Relaxed surfaces of Y3MoO7 (C2221)

Miller indices refer to the conventional cell with roughly a = 7.6 Å, b = 10.6 Å, c = 7.5 Å. A slab's termination, or an adsorbate's site, needn't be the most stable one. Unless it was free, the lattice is the bulk crystal's, which may come from another functional.

A (011) slab (6 Mo, 42 O and 18 Y atoms, net moment 6 μB), relaxed in r2SCAN+U with the first 22 atoms held:
66
Lattice="7.4459 0 0 0 12.797 0 0 0 23.4813" pbc="T T F"
O 3.723 8.964 9.421
O 5.117 11.566 9.523
O 2.215 11.577 9.597
O 3.723 2.019 9.809
O 0 8.471 9.771
O 1.508 5.405 9.916
O 6.052 5.471 9.951
Y 1.995 7.584 10.359
Y 5.451 7.623 10.413
Y 3.536 4.256 10.492
Mo 7.433 4.256 10.492
Y 0.187 10.654 10.492
Mo 3.736 10.654 10.492
Y 1.995 0.927 10.625
Y 5.451 0.888 10.57
O 6.052 3.04 11.033
O 1.508 3.106 11.068
O 0 0.04 11.213
O 3.723 6.492 11.175
O 2.215 9.731 11.386
O 5.117 9.742 11.461
O 3.723 12.344 11.563
O 0.009 0.434 6.36
O 1.414 3.002 6.446
O 5.965 2.963 6.561
O 5.198 9.606 6.814
O 0.026 6.34 6.914
O 2.378 9.807 6.853
O 3.704 0.051 6.961
Mo 0.053 2.089 7.195
Y 5.665 11.91 7.436
Mo 3.693 8.739 7.542
Y 1.749 11.965 7.468
Y 4.025 2.096 7.641
Y 7.171 8.465 7.558
Y 1.676 5.148 7.666
Y 5.796 5.207 7.752
O 2.435 7.308 7.923
O 5.265 7.379 8.086
O 7.43 10.74 8.112
O 3.736 4.331 8.164
O 5.956 1.186 8.386
O 1.26 1.26 8.478
O 0.01 3.769 8.459
O 0.011 4.741 12.524
O 1.262 7.251 12.506
O 5.958 7.325 12.598
O 3.736 4.18 12.82
O 5.264 1.133 12.898
O 7.432 10.568 12.872
O 2.428 1.2 13.053
Y 5.796 3.305 13.232
Y 1.676 3.36 13.317
Y 4.025 6.415 13.342
Y 7.172 0.047 13.425
Mo 3.693 12.57 13.441
Y 1.749 9.341 13.515
Y 5.666 9.398 13.547
Mo 0.053 6.423 13.789
O 3.705 8.46 14.023
O 0.025 2.172 14.072
O 2.38 11.503 14.134
O 5.199 11.7 14.166
O 5.965 5.549 14.422
O 1.414 5.509 14.538
O 0.012 8.078 14.623

A (011) slab with H2O added as an adsorbate (2 H, 6 Mo, 43 O and 18 Y atoms, net moment 6 μB), relaxed in r2SCAN+U with the first 22 atoms held:
69
Lattice="7.4459 0 0 0 12.797 0 0 0 23.4813" pbc="T T F"
O 0.009 0.434 6.359
O 1.414 3.002 6.445
O 5.965 2.963 6.56
O 5.198 9.606 6.813
O 0.026 6.34 6.913
O 2.378 9.807 6.851
O 3.704 0.051 6.96
Mo 0.053 2.089 7.194
Y 5.665 11.91 7.435
Mo 3.693 8.739 7.541
Y 1.749 11.965 7.467
Y 4.025 2.096 7.64
Y 7.171 8.465 7.557
Y 1.676 5.148 7.665
Y 5.796 5.207 7.751
O 2.435 7.308 7.922
O 5.265 7.379 8.085
O 7.43 10.74 8.111
O 3.736 4.331 8.163
O 5.956 1.186 8.385
O 1.26 1.26 8.477
O 0.01 3.769 8.458
O 3.725 8.959 9.423
O 5.165 11.62 9.585
O 2.153 11.659 9.585
O 7.44 8.46 9.72
O 3.742 2.044 9.807
O 1.585 5.375 9.88
O 6.031 5.444 9.949
Y 1.979 7.552 10.339
Y 5.474 7.602 10.436
Y 1.93 0.992 10.519
Y 3.596 4.256 10.54
Y 0.175 10.659 10.47
Mo 3.687 10.701 10.541
Y 5.483 0.881 10.607
Mo 0.01 4.229 10.57
O 6.071 2.976 11.122
O 3.716 6.493 11.198
O 0.073 0.016 11.271
O 1.646 3.084 11.293
O 2.102 9.681 11.347
O 5.022 9.664 11.515
O 3.565 12.541 11.644
O 1.189 7.241 12.456
O 7.408 4.703 12.624
O 5.971 7.313 12.618
O 7.329 10.489 12.809
O 5.444 0.988 12.907
O 3.845 4.199 12.856
Y 5.828 3.119 13.361
Y 4.058 6.403 13.373
Y 1.769 3.454 13.495
Y 1.749 9.463 13.502
Y 7.298 12.663 13.466
Y 5.612 9.381 13.6
Mo 3.76 12.744 13.573
Mo 0.092 6.506 13.801
O 2.136 11.682 13.911
O 0.238 2.032 13.988
O 3.645 8.452 14.02
O 3.088 1.519 14.063
O 5.075 11.589 14.255
O 1.474 5.572 14.544
O 6 5.766 14.586
O 0.074 8.162 14.627
H 5.726 4.511 15.617
O 5.462 3.557 15.755
H 6.082 3.181 16.384

A (011) slab with H2O added as an adsorbate (2 H, 6 Mo, 43 O and 18 Y atoms, net moment 6 μB), relaxed in r2SCAN+U with the first 22 atoms held:
69
Lattice="7.4459 0 0 0 12.797 0 0 0 23.4813" pbc="T T F"
O 0.009 0.434 6.359
O 1.414 3.002 6.445
O 5.965 2.963 6.56
O 5.198 9.606 6.813
O 0.026 6.34 6.913
O 2.378 9.807 6.851
O 3.704 0.051 6.96
Mo 0.053 2.089 7.194
Y 5.665 11.91 7.435
Mo 3.693 8.739 7.541
Y 1.749 11.965 7.467
Y 4.025 2.096 7.64
Y 7.171 8.465 7.557
Y 1.676 5.148 7.665
Y 5.796 5.207 7.751
O 2.435 7.308 7.922
O 5.265 7.379 8.085
O 7.43 10.74 8.111
O 3.736 4.331 8.163
O 5.956 1.186 8.385
O 1.26 1.26 8.477
O 0.01 3.769 8.458
O 3.73 8.954 9.429
O 2.141 11.64 9.601
O 5.123 11.644 9.576
O 0.008 8.458 9.728
O 3.721 2.03 9.799
O 1.606 5.361 9.874
O 6.091 5.478 9.926
Y 1.985 7.541 10.352
Y 5.486 7.604 10.437
Y 1.909 0.961 10.522
Mo 0.034 4.228 10.535
Y 3.58 4.224 10.536
Y 0.17 10.65 10.526
Y 5.469 0.899 10.605
Mo 3.687 10.693 10.551
O 6.018 3.036 11.102
O 3.736 6.468 11.187
O 0.033 0.025 11.291
O 1.632 3.048 11.282
O 2.12 9.654 11.369
O 5.095 9.696 11.501
O 3.554 12.532 11.66
O 0.044 4.714 12.546
O 1.227 7.211 12.49
O 5.976 7.304 12.624
O 5.355 1.103 12.907
O 3.805 4.171 12.858
O 7.39 10.511 12.882
Y 5.859 3.278 13.296
Y 4.063 6.386 13.361
Y 1.754 3.431 13.497
Y 1.758 9.356 13.526
Y 7.136 12.73 13.543
Y 5.634 9.39 13.604
Mo 3.785 12.741 13.579
Mo 0.074 6.437 13.802
O 0.14 2.123 14.023
O 3.69 8.411 14.035
O 2.423 11.435 14.029
O 2.942 1.413 14.137
O 5.179 11.653 14.229
O 6.009 5.523 14.445
O 1.456 5.52 14.558
O 0.026 8.066 14.653
H 1.551 11.946 15.208
O 0.72 12.315 15.669
H 0.987 0.346 16.079

A (011) slab with H2O added as an adsorbate (2 H, 6 Mo, 43 O and 18 Y atoms, net moment 6 μB), relaxed in r2SCAN+U with the first 22 atoms held:
69
Lattice="7.4459 0 0 0 12.797 0 0 0 23.4813" pbc="T T F"
O 0.009 0.434 6.359
O 1.414 3.002 6.445
O 5.965 2.963 6.56
O 5.198 9.606 6.813
O 0.026 6.34 6.913
O 2.378 9.807 6.851
O 3.704 0.051 6.96
Mo 0.053 2.089 7.194
Y 5.665 11.91 7.435
Mo 3.693 8.739 7.541
Y 1.749 11.965 7.467
Y 4.025 2.096 7.64
Y 7.171 8.465 7.557
Y 1.676 5.148 7.665
Y 5.796 5.207 7.751
O 2.435 7.308 7.922
O 5.265 7.379 8.085
O 7.43 10.74 8.111
O 3.736 4.331 8.163
O 5.956 1.186 8.385
O 1.26 1.26 8.477
O 0.01 3.769 8.458
O 3.727 8.955 9.428
O 2.149 11.646 9.598
O 5.146 11.63 9.588
O 0 8.455 9.728
O 3.734 2.031 9.802
O 1.6 5.367 9.871
O 6.073 5.467 9.932
Y 1.98 7.549 10.35
Y 5.48 7.604 10.443
Y 1.908 0.967 10.524
Mo 0.035 4.23 10.532
Y 3.584 4.228 10.533
Y 0.173 10.663 10.521
Y 5.496 0.894 10.601
Mo 3.689 10.691 10.55
O 6.039 3.023 11.111
O 3.725 6.472 11.19
O 0.049 0.024 11.298
O 1.639 3.06 11.278
O 2.115 9.658 11.37
O 5.038 9.668 11.526
O 3.569 12.546 11.65
O 0.042 4.726 12.544
O 1.215 7.22 12.491
O 5.958 7.296 12.637
O 7.352 10.469 12.819
O 5.378 1.101 12.923
O 3.814 4.173 12.854
Y 5.874 3.287 13.302
Y 4.039 6.39 13.361
Mo 3.838 0.012 13.547
Y 1.761 3.433 13.497
Y 1.697 9.312 13.511
Y 5.619 9.388 13.621
Y 7.184 12.689 13.621
Mo 0.058 6.42 13.805
O 0.154 2.119 13.997
O 3.655 8.423 14.037
O 2.335 11.502 13.961
O 2.977 1.454 14.122
O 5.116 11.649 14.221
O 6.003 5.507 14.454
O 1.46 5.525 14.552
O 0.007 8.048 14.654
H 1.793 11.652 14.823
O 0.466 11.798 15.519
H 0.417 12.011 16.45

A (011) slab with NH3 added as an adsorbate (3 H, 6 Mo, 1 N, 42 O and 18 Y atoms, net moment 6 μB), relaxed in r2SCAN+U with the first 22 atoms held:
70
Lattice="7.4459 0 0 0 12.797 0 0 0 23.4813" pbc="T T F"
O 0.009 0.434 6.359
O 1.414 3.002 6.445
O 5.965 2.963 6.56
O 5.198 9.606 6.813
O 0.026 6.34 6.913
O 2.378 9.807 6.851
O 3.704 0.051 6.96
Mo 0.053 2.089 7.194
Y 5.665 11.91 7.435
Mo 3.693 8.739 7.541
Y 1.749 11.965 7.467
Y 4.025 2.096 7.64
Y 7.171 8.465 7.557
Y 1.676 5.148 7.665
Y 5.796 5.207 7.751
O 2.435 7.308 7.922
O 5.265 7.379 8.085
O 7.43 10.74 8.111
O 3.736 4.331 8.163
O 5.956 1.186 8.385
O 1.26 1.26 8.477
O 0.01 3.769 8.458
O 3.724 8.96 9.425
O 5.159 11.624 9.59
O 2.148 11.653 9.589
O 7.439 8.46 9.724
O 3.738 2.037 9.802
O 1.592 5.371 9.875
O 6.045 5.45 9.943
Y 1.973 7.546 10.351
Y 5.476 7.598 10.443
Y 1.927 0.98 10.514
Y 3.603 4.245 10.534
Y 0.172 10.654 10.476
Mo 3.687 10.701 10.547
Y 5.477 0.891 10.619
Mo 0.02 4.222 10.555
O 6.057 2.993 11.115
O 3.716 6.484 11.198
O 0.063 0.014 11.278
O 1.65 3.067 11.279
O 2.101 9.677 11.354
O 5.023 9.663 11.52
O 3.563 12.548 11.657
O 1.189 7.242 12.469
O 0.015 4.702 12.586
O 5.958 7.302 12.634
O 3.838 4.182 12.847
O 7.328 10.483 12.826
O 5.427 1.02 12.922
Y 5.856 3.192 13.368
Y 4.042 6.39 13.367
Y 1.774 3.449 13.476
Y 1.741 9.439 13.506
Y 7.273 12.669 13.469
Y 5.606 9.37 13.602
Mo 3.763 12.751 13.589
Mo 0.086 6.464 13.811
O 2.155 11.659 13.917
O 0.24 2.039 13.998
O 3.644 8.437 14.039
O 3.079 1.494 14.161
O 5.096 11.603 14.263
O 1.507 5.553 14.533
O 6.03 5.612 14.512
O 0.044 8.107 14.651
N 5.278 2.997 15.838
H 4.401 2.541 16.064
H 5.283 3.93 16.237
H 6.028 2.47 16.27

A (011) slab with NH3 added as an adsorbate (3 H, 6 Mo, 1 N, 42 O and 18 Y atoms, net moment 6 μB), relaxed in r2SCAN+U with the first 22 atoms held:
70
Lattice="7.4459 0 0 0 12.797 0 0 0 23.4813" pbc="T T F"
O 0.009 0.434 6.359
O 1.414 3.002 6.445
O 5.965 2.963 6.56
O 5.198 9.606 6.813
O 0.026 6.34 6.913
O 2.378 9.807 6.851
O 3.704 0.051 6.96
Mo 0.053 2.089 7.194
Y 5.665 11.91 7.435
Mo 3.693 8.739 7.541
Y 1.749 11.965 7.467
Y 4.025 2.096 7.64
Y 7.171 8.465 7.557
Y 1.676 5.148 7.665
Y 5.796 5.207 7.751
O 2.435 7.308 7.922
O 5.265 7.379 8.085
O 7.43 10.74 8.111
O 3.736 4.331 8.163
O 5.956 1.186 8.385
O 1.26 1.26 8.477
O 0.01 3.769 8.458
O 3.723 8.955 9.423
O 5.184 11.615 9.597
O 2.156 11.656 9.584
O 7.425 8.461 9.719
O 3.743 2.046 9.809
O 1.588 5.368 9.873
O 6.031 5.446 9.941
Y 1.965 7.56 10.345
Y 5.465 7.597 10.445
Y 1.932 0.969 10.53
Mo 0.028 4.23 10.542
Y 3.608 4.245 10.517
Y 0.176 10.672 10.463
Mo 3.698 10.7 10.538
Y 5.511 0.901 10.642
O 6.029 3.026 11.133
O 3.698 6.482 11.205
O 0.072 0.017 11.285
O 1.62 3.058 11.292
O 2.089 9.68 11.334
O 4.981 9.639 11.535
O 3.631 12.559 11.61
O 1.133 7.273 12.438
O 0.022 4.714 12.553
O 5.927 7.298 12.641
O 7.292 10.439 12.823
O 3.824 4.197 12.856
O 5.459 1.079 12.995
Y 5.823 3.288 13.321
Y 4.008 6.393 13.385
Y 1.783 3.518 13.481
Y 1.723 9.417 13.487
Mo 3.726 12.748 13.534
Y 5.564 9.351 13.623
Y 7.179 12.504 13.584
Mo 0.055 6.476 13.791
O 2.197 11.599 13.807
O 2.922 1.498 13.966
O 3.612 8.42 14.047
O 5.036 11.566 14.177
O 0.13 2.423 14.379
O 1.531 5.615 14.47
O 6.017 5.558 14.462
O 0.003 8.089 14.657
H 0.163 1.646 15.109
N 0.125 0.237 15.772
H 1.024 0.052 16.201
H 6.894 0.221 16.527

A (011) slab with NH3 added as an adsorbate (3 H, 6 Mo, 1 N, 42 O and 18 Y atoms, net moment 6 μB), relaxed in r2SCAN+U with the first 22 atoms held:
70
Lattice="7.4459 0 0 0 12.797 0 0 0 23.4813" pbc="T T F"
O 0.009 0.434 6.359
O 1.414 3.002 6.445
O 5.965 2.963 6.56
O 5.198 9.606 6.813
O 0.026 6.34 6.913
O 2.378 9.807 6.851
O 3.704 0.051 6.96
Mo 0.053 2.089 7.194
Y 5.665 11.91 7.435
Mo 3.693 8.739 7.541
Y 1.749 11.965 7.467
Y 4.025 2.096 7.64
Y 7.171 8.465 7.557
Y 1.676 5.148 7.665
Y 5.796 5.207 7.751
O 2.435 7.308 7.922
O 5.265 7.379 8.085
O 7.43 10.74 8.111
O 3.736 4.331 8.163
O 5.956 1.186 8.385
O 1.26 1.26 8.477
O 0.01 3.769 8.458
O 3.727 8.957 9.428
O 2.144 11.644 9.596
O 5.136 11.636 9.582
O 0.002 8.457 9.726
O 3.728 2.033 9.801
O 1.603 5.364 9.874
O 6.075 5.467 9.932
Y 1.981 7.546 10.35
Y 5.481 7.601 10.438
Y 1.912 0.964 10.522
Mo 0.035 4.228 10.537
Y 3.587 4.228 10.534
Y 0.167 10.656 10.512
Mo 3.685 10.697 10.549
Y 5.475 0.894 10.614
O 6.032 3.024 11.107
O 3.727 6.473 11.194
O 0.044 0.02 11.289
O 1.637 3.052 11.283
O 2.112 9.661 11.361
O 5.072 9.685 11.504
O 3.558 12.541 11.658
O 1.206 7.221 12.48
O 0.043 4.714 12.551
O 5.967 7.301 12.629
O 5.382 1.079 12.916
O 3.817 4.172 12.856
O 7.368 10.505 12.874
Y 5.866 3.258 13.297
Y 4.058 6.383 13.368
Y 1.763 3.437 13.494
Y 1.758 9.391 13.518
Y 5.619 9.385 13.597
Mo 3.768 12.742 13.585
Y 7.158 12.7 13.552
Mo 0.076 6.446 13.802
O 0.16 2.123 14.037
O 3.675 8.413 14.047
O 2.369 11.48 13.979
O 2.98 1.438 14.164
O 5.156 11.635 14.247
O 1.473 5.535 14.548
O 6.017 5.53 14.457
O 0.024 8.075 14.659
H 1.465 12.211 15.777
N 0.542 12.613 15.933
H 0.667 0.806 16.114
H 0.126 12.181 16.748

A (011) slab with NH3 added as an adsorbate (3 H, 6 Mo, 1 N, 42 O and 18 Y atoms, net moment 6 μB), relaxed in r2SCAN+U with the first 22 atoms held:
70
Lattice="7.4459 0 0 0 12.797 0 0 0 23.4813" pbc="T T F"
O 0.009 0.434 6.359
O 1.414 3.002 6.445
O 5.965 2.963 6.56
O 5.198 9.606 6.813
O 0.026 6.34 6.913
O 2.378 9.807 6.851
O 3.704 0.051 6.96
Mo 0.053 2.089 7.194
Y 5.665 11.91 7.435
Mo 3.693 8.739 7.541
Y 1.749 11.965 7.467
Y 4.025 2.096 7.64
Y 7.171 8.465 7.557
Y 1.676 5.148 7.665
Y 5.796 5.207 7.751
O 2.435 7.308 7.922
O 5.265 7.379 8.085
O 7.43 10.74 8.111
O 3.736 4.331 8.163
O 5.956 1.186 8.385
O 1.26 1.26 8.477
O 0.01 3.769 8.458
O 3.724 8.96 9.425
O 5.159 11.625 9.591
O 2.148 11.653 9.589
O 7.439 8.46 9.723
O 3.738 2.037 9.802
O 1.592 5.371 9.875
O 6.043 5.449 9.942
Y 1.974 7.546 10.351
Y 5.475 7.598 10.441
Y 1.927 0.979 10.513
Y 3.608 4.244 10.534
Y 0.172 10.654 10.476
Mo 3.687 10.701 10.547
Y 5.478 0.894 10.62
Mo 0.022 4.222 10.554
O 6.057 2.996 11.117
O 3.717 6.483 11.2
O 0.061 0.016 11.278
O 1.652 3.066 11.278
O 2.101 9.677 11.352
O 5.022 9.662 11.519
O 3.564 12.548 11.655
O 1.19 7.242 12.468
O 0.023 4.701 12.585
O 5.959 7.303 12.631
O 7.327 10.482 12.824
O 5.425 1.023 12.926
O 3.841 4.18 12.851
Y 5.865 3.199 13.374
Y 4.046 6.388 13.369
Y 1.778 3.446 13.475
Y 1.74 9.437 13.505
Y 7.269 12.67 13.467
Y 5.607 9.368 13.601
Mo 3.76 12.747 13.586
Mo 0.085 6.464 13.809
O 2.157 11.654 13.914
O 0.244 2.036 13.992
O 3.645 8.436 14.037
O 3.073 1.487 14.167
O 5.095 11.602 14.26
O 1.504 5.555 14.535
O 6.031 5.608 14.504
O 0.041 8.107 14.65
N 5.181 2.931 15.811
H 4.324 2.391 15.88
H 5.913 2.429 16.301
H 5.057 3.819 16.283

A (011) slab (6 Mo, 42 O and 18 Y atoms, net moment 6 μB), relaxed in r2SCAN+U with the first 22 atoms held:
66
Lattice="7.4459 0 0 0 12.797 0 0 0 23.4813" pbc="T T F"
O 0.009 0.434 6.359
O 1.414 3.002 6.445
O 5.965 2.963 6.56
O 5.198 9.606 6.813
O 0.026 6.34 6.913
O 2.378 9.807 6.851
O 3.704 0.051 6.96
Mo 0.053 2.089 7.194
Y 5.665 11.91 7.435
Mo 3.693 8.739 7.541
Y 1.749 11.965 7.467
Y 4.025 2.096 7.64
Y 7.171 8.465 7.557
Y 1.676 5.148 7.665
Y 5.796 5.207 7.751
O 2.435 7.308 7.922
O 5.265 7.379 8.085
O 7.43 10.74 8.111
O 3.736 4.331 8.163
O 5.956 1.186 8.385
O 1.26 1.26 8.477
O 0.01 3.769 8.458
O 3.722 8.958 9.426
O 5.159 11.624 9.589
O 2.148 11.653 9.59
O 7.437 8.459 9.725
O 3.739 2.038 9.803
O 1.593 5.373 9.873
O 6.046 5.447 9.943
Y 1.973 7.553 10.356
Y 5.473 7.594 10.448
Y 1.928 0.977 10.517
Mo 0.036 4.227 10.545
Y 3.599 4.245 10.535
Y 0.166 10.654 10.483
Mo 3.687 10.699 10.547
Y 5.476 0.888 10.618
O 6.057 3.001 11.119
O 3.711 6.48 11.206
O 0.06 0.019 11.285
O 1.651 3.065 11.279
O 2.1 9.679 11.357
O 5.029 9.663 11.515
O 3.569 12.545 11.651
O 1.17 7.25 12.46
O 0.037 4.701 12.562
O 5.943 7.3 12.641
O 3.841 4.177 12.849
O 7.322 10.488 12.832
O 5.422 1.04 12.916
Y 5.873 3.217 13.306
Y 4.035 6.385 13.383
Y 1.78 3.441 13.494
Y 1.733 9.446 13.511
Y 7.256 12.682 13.481
Y 5.599 9.372 13.604
Mo 3.754 12.757 13.582
Mo 0.075 6.46 13.802
O 2.15 11.67 13.911
O 0.207 2.065 13.995
O 3.635 8.44 14.029
O 3.073 1.516 14.114
O 5.092 11.612 14.243
O 6.034 5.547 14.471
O 1.507 5.564 14.511
O 0.023 8.095 14.65
